Relaxed structures from a DFT study of one Sn atom on free-standing monolayer h-BN with a 21.8° tilt boundary of pentagons and heptagons, with B-B bonds

They can include metastable forms and reference structures, such as a clean host or a free molecule. Learned potentials proposed many of the starting structures, and made any amorphous part.

A slab (48 B, 48 N and 1 Sn atoms), relaxed in r2SCAN+rVV10:
97
Lattice="13.252 0 0 0 19.331 0 0 0 14" pbc="T T F"
N 3.404 9.667 4.855
N 10.026 9.667 4.851
B 4.266 8.559 4.98
B 10.889 8.56 4.968
N 5.638 8.952 5.035
N 12.262 8.952 5.01
N 5.638 10.381 5.04
N 12.262 10.381 5.014
B 4.266 10.773 4.988
B 10.889 10.773 4.973
B 2.007 9.666 5.097
B 8.631 9.666 5.11
N 3.774 7.268 5.191
N 10.397 7.269 5.186
B 0.028 7.98 5.224
N 1.438 8.301 5.236
N 1.438 11.029 5.247
B 0.028 11.351 5.235
N 3.774 12.063 5.21
N 10.397 12.063 5.196
B 2.347 7.139 5.322
B 8.972 7.141 5.339
B 6.655 7.981 5.252
N 8.064 8.303 5.259
N 8.064 11.029 5.266
B 6.655 11.351 5.262
B 2.347 12.191 5.343
B 8.972 12.191 5.349
B 11.373 6.256 5.438
N 6.16 6.602 5.436
N 12.786 6.601 5.4
N 12.786 12.729 5.418
B 4.748 6.255 5.46
N 6.16 12.728 5.453
B 4.748 13.075 5.483
B 11.373 13.075 5.453
B 0.466 5.523 5.626
N 1.878 5.799 5.579
N 8.503 5.803 5.612
N 1.878 13.529 5.611
N 8.503 13.528 5.625
N 10.891 4.937 5.748
B 7.091 5.526 5.676
B 0.466 13.805 5.654
B 7.091 13.804 5.692
B 2.831 4.73 5.82
B 9.456 4.736 5.839
N 4.268 4.936 5.767
N 4.267 14.392 5.8
N 10.891 14.393 5.764
N 13.248 4.178 5.894
B 2.831 14.597 5.857
B 9.456 14.596 5.851
N 13.248 15.15 5.923
B 5.215 3.871 6.023
B 11.843 3.875 5.973
N 6.622 4.184 5.967
N 6.622 15.146 5.986
B 11.844 15.455 5.992
B 5.215 15.457 6.051
B 0.933 3.125 6.184
N 2.353 3.421 6.163
N 8.979 3.428 6.204
N 2.353 15.905 6.206
N 8.979 15.904 6.214
B 0.933 16.201 6.219
N 4.752 2.535 6.333
N 11.375 2.538 6.29
B 7.557 3.134 6.264
B 7.557 16.198 6.276
N 11.375 16.793 6.301
N 4.751 16.793 6.362
B 5.662 1.399 6.545
B 12.296 1.425 6.497
N 0.447 1.783 6.486
B 3.321 2.4 6.494
B 9.952 2.411 6.502
B 3.321 16.927 6.531
B 9.952 16.922 6.509
N 0.447 17.545 6.513
B 12.296 17.905 6.509
N 7.076 1.785 6.582
N 7.077 17.547 6.59
B 5.662 17.931 6.558
N 5.114 0 6.7
N 11.762 0.001 6.746
B 3.669 0 6.939
B 1.429 0.831 6.935
B 8.072 0.832 6.932
B 8.072 18.502 6.934
B 10.299 0.002 6.961
N 2.838 1.175 6.982
N 9.476 1.181 6.993
N 2.839 18.156 7.013
N 9.476 18.154 6.994
B 1.428 18.5 6.957
Sn 13.114 0.008 9.149

A slab (48 B, 48 N and 1 Sn atoms), relaxed in r2SCAN+rVV10:
97
Lattice="13.252 0 0 0 19.331 0 0 0 14" pbc="T T F"
N 10.026 9.669 4.844
N 3.399 9.669 4.878
B 4.262 8.561 5.003
B 10.89 8.562 4.972
N 5.635 8.953 5.05
N 12.263 8.953 5.031
N 12.263 10.382 5.043
B 4.261 10.774 5.022
B 10.89 10.774 4.991
B 2.006 9.667 5.149
B 8.633 9.667 5.119
N 5.634 10.382 5.062
N 3.77 7.273 5.24
N 10.397 7.273 5.201
N 10.397 12.059 5.24
B 0.027 7.985 5.275
B 6.653 7.986 5.276
N 1.437 8.306 5.3
N 8.063 8.307 5.274
N 1.437 11.025 5.322
N 8.063 11.025 5.294
B 0.027 11.346 5.301
B 6.653 11.346 5.299
N 3.77 12.058 5.279
B 2.345 7.146 5.395
B 8.972 7.147 5.358
B 2.345 12.184 5.433
B 8.972 12.184 5.395
B 4.746 6.266 5.522
B 11.373 6.264 5.485
N 6.158 6.611 5.478
N 12.786 6.61 5.465
N 6.158 12.719 5.517
N 12.786 12.719 5.509
B 11.373 13.064 5.533
N 8.502 5.814 5.646
B 4.746 13.064 5.564
B 0.463 5.537 5.727
B 7.091 5.538 5.717
N 1.877 5.813 5.686
N 1.877 13.515 5.736
N 8.502 13.514 5.693
N 10.891 4.951 5.807
B 0.463 13.79 5.778
B 7.091 13.79 5.762
B 2.829 4.748 5.937
B 9.457 4.748 5.88
N 4.265 4.952 5.862
N 4.265 14.376 5.909
N 10.891 14.375 5.862
B 9.457 14.579 5.932
N 6.621 4.199 6.016
N 13.247 4.2 6.014
B 2.829 14.58 5.989
B 5.218 3.891 6.099
B 11.841 3.887 6.057
N 6.621 15.129 6.062
N 13.247 15.126 6.068
B 5.218 15.438 6.145
B 11.841 15.44 6.108
N 8.978 3.442 6.235
B 0.918 3.14 6.323
B 7.561 3.146 6.29
N 2.353 3.44 6.308
N 8.978 15.885 6.285
B 7.561 16.183 6.334
N 4.755 2.55 6.418
N 11.374 2.552 6.35
N 2.353 15.888 6.361
B 0.918 16.188 6.372
N 11.374 16.777 6.391
B 12.287 1.413 6.549
B 9.952 2.419 6.52
N 4.755 16.779 6.457
B 5.68 1.407 6.566
N 0.429 1.808 6.6
N 7.082 1.795 6.585
B 3.334 2.432 6.603
B 3.334 16.899 6.646
B 9.952 16.912 6.56
N 0.428 17.523 6.636
N 7.082 17.537 6.615
B 5.68 17.925 6.589
B 12.287 17.917 6.575
N 5.151 0.001 6.69
N 11.742 0.001 6.693
B 10.306 0.003 6.92
B 1.41 0.801 6.894
B 8.077 0.831 6.91
B 1.411 18.534 6.913
B 8.077 18.505 6.925
B 3.728 0.003 6.972
N 2.853 1.162 7.036
N 9.471 1.178 6.966
N 9.471 18.158 6.989
N 2.853 18.175 7.063
Sn 2.405 0.027 9.156

A slab (48 B, 48 N and 1 Sn atoms), relaxed in r2SCAN+rVV10:
97
Lattice="13.252 0 0 0 19.331 0 0 0 14" pbc="T T F"
N 3.407 9.663 4.862
N 10.028 9.663 4.851
B 4.269 8.557 5.007
B 10.892 8.557 4.985
N 12.265 8.949 5.023
N 5.642 10.379 5.041
N 12.265 10.379 5.009
B 4.27 10.771 4.982
B 10.892 10.771 4.962
N 5.642 8.95 5.057
B 2.01 9.665 5.107
B 8.635 9.665 5.118
N 3.778 7.269 5.241
N 10.4 7.269 5.224
N 1.442 11.03 5.242
B 0.032 11.351 5.225
N 3.778 12.064 5.192
N 10.4 12.063 5.177
B 0.032 7.981 5.254
B 6.658 7.981 5.288
N 1.442 8.302 5.266
N 8.068 8.303 5.287
N 8.068 11.029 5.265
B 6.659 11.351 5.259
B 2.351 12.192 5.328
B 8.976 12.191 5.338
N 12.789 6.604 5.449
B 2.351 7.141 5.372
B 8.976 7.142 5.38
N 6.164 12.729 5.444
N 12.789 12.73 5.401
B 11.376 13.076 5.435
B 4.752 6.259 5.522
B 11.377 6.259 5.489
N 6.164 6.605 5.492
B 4.752 13.076 5.468
N 1.881 5.804 5.646
N 1.882 13.531 5.592
N 8.507 13.529 5.616
B 0.469 13.807 5.636
B 0.469 5.528 5.69
B 7.094 5.53 5.738
N 8.506 5.807 5.67
B 7.094 13.805 5.685
N 4.271 4.942 5.844
N 10.895 4.942 5.81
N 4.271 14.394 5.785
N 10.895 14.394 5.751
B 2.835 14.599 5.84
B 9.46 14.596 5.843
B 2.835 4.737 5.897
B 9.46 4.74 5.901
N -0.001 15.151 5.908
B 11.847 3.88 6.037
N -0.001 4.184 5.964
N 6.626 4.189 6.037
N 6.626 15.146 5.983
B 5.219 15.457 6.045
B 11.847 15.455 5.984
B 5.219 3.877 6.097
N 2.357 3.428 6.244
N 2.357 15.907 6.19
N 8.983 15.903 6.214
B 0.937 16.203 6.206
N 11.379 2.542 6.347
B 0.937 3.131 6.255
B 7.56 3.137 6.327
N 8.983 3.432 6.268
B 7.56 16.197 6.279
N 11.379 16.791 6.305
N 4.755 2.539 6.404
N 4.755 16.793 6.363
B 12.301 1.43 6.547
N 0.451 1.788 6.543
B 3.324 16.927 6.526
B 9.956 16.919 6.515
N 0.452 17.543 6.509
B 12.301 17.9 6.522
B 5.666 1.399 6.597
N 7.081 1.785 6.635
B 3.324 2.403 6.568
B 9.956 2.412 6.557
N 7.081 17.545 6.603
B 5.666 17.93 6.574
N 5.118 19.329 6.734
N 11.768 19.329 6.785
B 1.432 0.825 6.975
B 8.075 0.828 6.971
N 2.842 1.172 7.042
N 9.481 1.176 7.036
N 9.481 18.148 7.011
N 2.842 18.152 7.016
B 1.432 18.499 6.956
B 8.075 18.497 6.954
B 3.672 19.328 6.972
B 10.302 19.328 6.994
Sn 13.039 19.303 9.149

A slab (48 B, 48 N and 1 Sn atoms), relaxed in r2SCAN+rVV10:
97
Lattice="13.252 0 0 0 19.331 0 0 0 14" pbc="T T F"
Sn 0.806 18.447 5.523
N 3.401 9.66 6.301
N 10.025 9.661 6.301
B 10.888 8.556 6.449
B 4.264 10.768 6.418
B 10.889 10.769 6.417
B 4.263 8.555 6.452
N 5.636 8.948 6.495
N 12.261 8.948 6.49
N 5.637 10.377 6.474
N 12.262 10.377 6.47
B 2.007 9.662 6.567
B 8.632 9.663 6.57
N 3.772 12.059 6.64
N 10.397 12.06 6.641
N 3.771 7.272 6.71
N 10.396 7.273 6.708
B 0.027 7.986 6.743
B 6.653 7.984 6.745
N 1.437 8.306 6.748
N 8.063 8.306 6.749
N 1.438 11.025 6.708
N 8.064 11.026 6.714
B 0.027 11.344 6.697
B 6.654 11.346 6.702
B 2.347 12.184 6.792
B 8.972 12.186 6.798
B 2.345 7.148 6.863
B 8.971 7.148 6.86
N 6.16 12.722 6.893
N 12.784 12.72 6.888
B 4.748 13.067 6.923
B 11.372 13.068 6.92
B 4.746 6.266 7.002
B 11.371 6.269 7.003
N 6.158 6.612 6.964
N 12.784 6.615 6.966
N 1.877 13.518 7.076
N 8.503 13.52 7.085
B 0.465 13.79 7.133
B 7.091 13.796 7.144
B 0.463 5.547 7.233
B 7.089 5.541 7.223
N 1.876 5.82 7.173
N 8.501 5.818 7.164
N 4.265 4.956 7.344
N 10.889 4.959 7.344
N 4.267 14.38 7.257
N 10.891 14.384 7.25
B 2.833 14.58 7.321
B 9.455 14.586 7.326
B 2.829 4.755 7.421
B 9.454 4.754 7.413
N 6.622 15.135 7.444
N 13.246 15.132 7.421
N 6.621 4.202 7.524
N 13.245 4.212 7.543
B 5.217 15.444 7.508
B 11.841 15.446 7.49
B 5.215 3.892 7.589
B 11.84 3.898 7.595
N 2.354 15.888 7.675
N 8.976 15.891 7.689
B 0.937 16.18 7.662
B 7.555 16.189 7.737
B 7.554 3.148 7.81
B 0.926 3.159 7.833
N 8.975 3.447 7.771
N 2.35 3.451 7.784
N 4.754 16.78 7.823
N 11.377 16.784 7.806
N 4.753 2.554 7.889
N 11.374 2.559 7.888
N 0.45 17.561 7.889
B 12.266 17.941 7.949
B 3.328 16.911 7.976
B 9.948 16.913 7.981
N 7.072 17.538 8.045
B 5.662 17.924 8.018
B 5.662 1.408 8.056
B 12.287 1.421 8.056
N 0.438 1.811 8.115
N 7.071 1.793 8.095
B 3.325 2.423 8.054
B 9.948 2.423 8.051
N 11.736 0.005 8.164
N 5.115 19.329 8.172
B 1.445 0.832 8.345
B 1.456 18.519 8.282
B 10.295 0 8.397
B 8.067 0.827 8.406
N 2.842 18.149 8.422
N 9.466 18.152 8.429
B 8.067 18.498 8.377
B 3.674 19.328 8.394
N 2.843 1.171 8.464
N 9.465 1.174 8.477

A slab (48 B, 48 N and 1 Sn atoms), relaxed in r2SCAN+rVV10:
97
Lattice="13.252 0 0 0 19.331 0 0 0 14" pbc="T T F"
Sn 2.383 0.033 5.682
N 3.4 9.661 6.107
N 10.026 9.661 6.098
B 10.89 10.769 6.238
B 4.265 8.557 6.261
B 10.89 8.556 6.257
N 5.639 8.947 6.302
N 12.264 8.948 6.301
N 5.639 10.376 6.301
N 12.264 10.377 6.289
B 4.265 10.766 6.257
B 2.011 9.663 6.409
B 8.638 9.663 6.399
N 10.398 7.279 6.544
N 3.773 12.044 6.539
N 10.398 12.051 6.506
N 3.772 7.28 6.553
B 0.027 7.996 6.593
B 6.656 7.993 6.586
N 1.438 8.315 6.601
N 8.066 8.311 6.591
N 1.438 11.013 6.587
N 8.067 11.017 6.574
B 0.027 11.333 6.571
B 6.656 11.334 6.571
B 2.348 7.166 6.736
B 8.975 7.157 6.716
B 2.348 12.162 6.711
B 8.975 12.172 6.685
N 6.162 6.628 6.836
N 12.784 6.633 6.845
N 6.162 12.701 6.81
N 12.783 12.699 6.805
B 11.371 13.047 6.837
B 4.75 6.289 6.884
B 11.372 6.285 6.879
B 4.75 13.04 6.855
N 1.876 13.48 7.047
N 8.506 13.493 7.02
B 0.463 5.576 7.148
B 7.096 5.566 7.123
N 8.506 5.838 7.056
N 1.877 5.854 7.093
B 0.462 13.758 7.1
B 7.096 13.764 7.089
N 4.27 14.345 7.218
N 10.889 14.348 7.209
B 2.832 4.797 7.339
B 9.457 4.777 7.321
N 4.27 4.989 7.265
N 10.89 4.984 7.254
B 2.831 14.538 7.285
B 9.457 14.554 7.282
N 6.63 4.235 7.447
N 6.629 15.097 7.411
N 13.241 15.087 7.416
B 5.229 3.929 7.501
B 11.838 3.923 7.514
N 13.242 4.248 7.471
B 5.228 15.405 7.457
B 11.838 15.41 7.47
N 2.35 15.854 7.584
N 8.979 15.859 7.65
B 3.34 2.453 7.746
N 4.77 2.576 7.74
B 0.915 3.178 7.71
B 7.563 3.172 7.715
N 2.351 3.483 7.652
N 8.979 3.471 7.682
B 0.915 16.157 7.65
B 7.563 16.157 7.685
N 4.769 16.758 7.695
B 3.34 16.883 7.689
B 3.725 0.001 7.831
N 2.842 1.139 7.812
N 11.371 2.582 7.795
N 11.371 16.749 7.764
N 2.841 18.197 7.771
N 5.169 -0.001 7.926
B 1.404 0.798 7.925
B 5.689 1.419 7.887
B 12.284 1.433 7.939
N 0.42 1.839 7.938
B 9.949 2.437 7.94
B 9.949 16.891 7.916
N 0.42 17.494 7.889
N 7.085 17.516 7.949
B 5.689 17.911 7.865
B 12.283 17.897 7.913
B 1.403 18.535 7.896
N 11.746 -0.002 8.04
N 7.085 1.812 7.969
B 8.076 0.829 8.25
B 8.076 18.496 8.242
N 9.47 1.172 8.318
N 9.47 18.152 8.307
B 10.308 19.328 8.256

A slab (48 B, 48 N and 1 Sn atoms), relaxed in r2SCAN+rVV10:
97
Lattice="13.252 0 0 0 19.331 0 0 0 14" pbc="T T F"
Sn 0.8 0.895 5.537
N 3.395 9.659 6.305
N 10.02 9.658 6.302
B 4.259 8.553 6.437
B 10.883 8.552 6.434
B 4.258 10.766 6.441
B 10.883 10.765 6.435
N 5.631 8.945 6.488
N 12.256 8.945 6.481
N 5.631 10.373 6.49
N 12.256 10.373 6.482
B 2.001 9.659 6.57
B 8.627 9.659 6.572
N 3.767 7.265 6.674
N 10.392 7.264 6.674
B 0.022 7.979 6.718
B 6.649 7.978 6.725
N 1.432 8.299 6.726
N 8.059 8.298 6.733
N 1.431 11.018 6.734
N 8.058 11.018 6.735
B 0.021 11.338 6.725
B 6.648 11.34 6.729
N 3.765 12.052 6.683
N 10.391 12.052 6.677
B 2.341 7.141 6.823
B 8.966 7.138 6.829
B 2.34 12.177 6.838
B 8.966 12.177 6.833
N 6.155 6.603 6.929
N 12.779 6.605 6.921
N 6.153 12.714 6.935
N 12.778 12.711 6.934
B 4.742 6.258 6.961
B 11.367 6.257 6.956
B 4.74 13.059 6.971
B 11.366 13.057 6.967
N 1.872 5.808 7.113
N 8.497 5.806 7.123
N 1.87 13.506 7.139
N 8.496 13.509 7.128
B 0.459 5.536 7.169
B 7.085 5.53 7.183
B 0.458 13.78 7.199
B 7.084 13.785 7.189
N 4.262 4.946 7.297
N 10.886 4.942 7.289
N 4.259 14.371 7.31
N 10.884 14.368 7.305
B 2.828 4.746 7.36
B 9.449 4.74 7.365
B 2.823 14.571 7.387
B 9.449 14.573 7.375
B 5.212 3.881 7.546
B 11.835 3.879 7.525
N 6.617 4.191 7.483
N 13.241 4.194 7.456
N 6.615 15.124 7.49
N 13.24 15.114 7.508
B 5.21 15.434 7.558
B 11.835 15.428 7.56
B 0.932 3.145 7.693
N 2.349 3.437 7.711
N 8.971 3.434 7.726
N 8.969 15.879 7.735
N 11.371 2.54 7.833
B 7.549 3.136 7.772
N 2.344 15.875 7.752
B 0.921 16.166 7.804
B 7.549 16.178 7.78
N 0.445 1.761 7.909
N 4.748 2.544 7.854
N 4.747 16.77 7.866
N 11.369 16.766 7.86
B 5.657 1.399 8.038
B 12.261 1.382 7.965
B 3.323 2.412 8.007
B 9.942 2.41 8.01
B 3.32 16.9 8.031
B 9.942 16.901 8.024
B 5.656 17.915 8.044
B 12.282 17.901 8.041
N 7.066 1.784 8.07
N 0.432 17.511 8.097
N 7.066 17.53 8.077
N 5.109 19.324 8.177
N 11.73 19.317 8.164
B 1.451 0.801 8.295
B 1.439 18.487 8.336
B 8.062 0.821 8.391
N 2.836 1.17 8.441
N 9.461 1.167 8.448
B 8.061 18.492 8.398
B 3.669 19.322 8.399
B 10.29 19.319 8.399
N 2.837 18.148 8.453
N 9.459 18.145 8.463

A slab (48 B and 48 N atoms), relaxed in r2SCAN+rVV10:
96
Lattice="13.252 0 0 0 19.331 0 0 0 14" pbc="T T F"
N 3.401 9.662 5.932
N 10.028 9.663 5.947
B 4.265 8.557 6.07
B 10.891 8.558 6.088
N 5.637 8.95 6.116
N 12.263 8.95 6.131
N 5.637 10.378 6.105
N 12.264 10.378 6.115
B 4.265 10.77 6.053
B 10.891 10.77 6.063
B 2.007 9.664 6.196
B 8.633 9.665 6.203
N 3.773 7.27 6.311
N 10.399 7.272 6.33
N 1.439 11.026 6.343
N 8.064 11.026 6.345
B 0.029 11.348 6.336
B 6.654 11.348 6.331
N 3.772 12.06 6.275
N 10.399 12.061 6.28
B 0.029 7.984 6.363
B 6.654 7.983 6.357
N 1.439 8.305 6.363
N 8.064 8.305 6.369
B 2.347 12.186 6.428
B 8.973 12.187 6.43
B 2.347 7.145 6.461
B 8.973 7.146 6.474
N 6.16 12.724 6.519
N 12.786 12.724 6.523
B 4.748 6.262 6.591
B 11.374 6.264 6.607
N 6.16 6.609 6.56
N 12.786 6.61 6.569
B 4.748 13.07 6.55
B 11.374 13.07 6.554
N 1.877 13.521 6.709
N 8.503 13.522 6.708
B 0.466 5.536 6.814
B 7.091 5.536 6.812
N 1.878 5.812 6.752
N 8.503 5.813 6.761
B 0.466 13.798 6.768
B 7.091 13.798 6.765
N 4.267 4.948 6.917
N 10.893 4.95 6.933
N 4.266 14.385 6.875
N 10.893 14.386 6.876
B 2.831 14.587 6.948
B 9.457 14.587 6.946
B 2.831 4.746 6.989
B 9.457 4.748 7.002
N 6.623 4.195 7.101
N 13.249 4.196 7.108
N 6.623 15.138 7.057
N 13.249 15.138 7.061
B 5.217 15.448 7.12
B 11.844 15.448 7.123
B 5.217 3.884 7.159
B 11.844 3.886 7.173
N 2.352 3.438 7.341
N 2.352 15.893 7.305
N 8.978 15.894 7.301
B 7.557 16.191 7.347
B 0.931 3.141 7.39
B 7.556 3.141 7.389
N 8.977 3.44 7.351
B 0.931 16.191 7.353
N 4.753 16.784 7.426
N 11.38 16.785 7.431
N 4.753 2.546 7.454
N 11.379 2.547 7.47
B 5.663 1.404 7.636
B 12.289 1.404 7.647
B 3.326 2.415 7.623
B 9.952 2.416 7.635
B 3.326 16.914 7.596
B 9.952 16.914 7.595
N 7.073 17.541 7.649
B 5.663 17.925 7.617
B 12.289 17.925 7.626
N 0.447 1.789 7.682
N 7.073 1.788 7.677
N 0.447 17.54 7.659
N 11.74 -0.002 7.772
N 5.113 19.329 7.761
B 1.444 0.827 8
B 8.068 0.826 7.999
N 2.842 18.152 8.045
N 9.467 18.152 8.044
B 1.444 18.498 7.989
B 8.068 18.499 7.983
B 3.673 19.328 7.993
B 10.299 19.328 8
N 2.842 1.172 8.06
N 9.467 1.172 8.068
